Relaxed structures from a DFT study of the gas-phase reaction HfI4 + Si(OCH3)(OSiH3)3 → Hf(OSi(OSiH3)3)I3 + CH3I; second reactant: a molecular model of a methoxy group, surface modeled: silica

They can include metastable forms and fragments. Learned potentials proposed many of the starting structures.

A free molecule (9 H, 1 Hf, 3 I, 4 O and 4 Si atoms, singlet), relaxed in ωB97X-D3(BJ):
21
pbc="F F F"
Hf -0.155 -2.773 -0.416
I 0.131 -4.213 1.802
I 2.164 -2.548 -1.705
I -2.033 -3.888 -1.937
O -0.656 -1.003 0.053
Si -0.311 0.599 0.023
O 0.961 0.88 0.982
Si 2.328 0.122 1.491
H 2.049 -1.328 1.659
H 3.412 0.302 0.495
H 2.722 0.712 2.791
O -1.575 1.438 0.565
Si -1.974 2.176 1.983
H -1.206 3.436 2.132
H -1.671 1.275 3.125
H -3.426 2.47 1.944
O 0.029 1.017 -1.498
Si -0.153 0.459 -3.032
H 1.164 0.45 -3.708
H -1.096 1.341 -3.761
H -0.704 -0.922 -2.989

The products' complex (1 C, 12 H, 1 Hf, 4 I, 4 O and 4 Si atoms, singlet), relaxed in ωB97X-D3(BJ):
26
pbc="F F F"
Hf 0.32 -2.281 -0.264
I -1.194 -4.373 -0.996
I -1.694 -1.712 1.88
I 2.409 -2.434 -1.953
I 1.596 -3.127 2.025
C -3.338 -1.153 0.674
H -4.182 -0.937 1.338
H -3.547 -2 0.012
H -3.036 -0.272 0.099
O -0.675 -0.794 -1.149
Si 0.023 0.558 -0.623
O 0.817 1.405 -1.726
Si 1.558 1.247 -3.197
H 1.39 2.541 -3.903
H 0.922 0.157 -3.97
H 2.998 0.976 -2.985
O -0.962 1.534 0.195
Si -1.242 2.129 1.702
H -0.194 1.644 2.633
H -2.576 1.67 2.158
H -1.216 3.609 1.639
O 1.087 -0.184 0.438
Si 2.421 0.322 1.324
H 2.146 0.142 2.762
H 2.562 1.767 1.011
H 3.606 -0.433 0.876
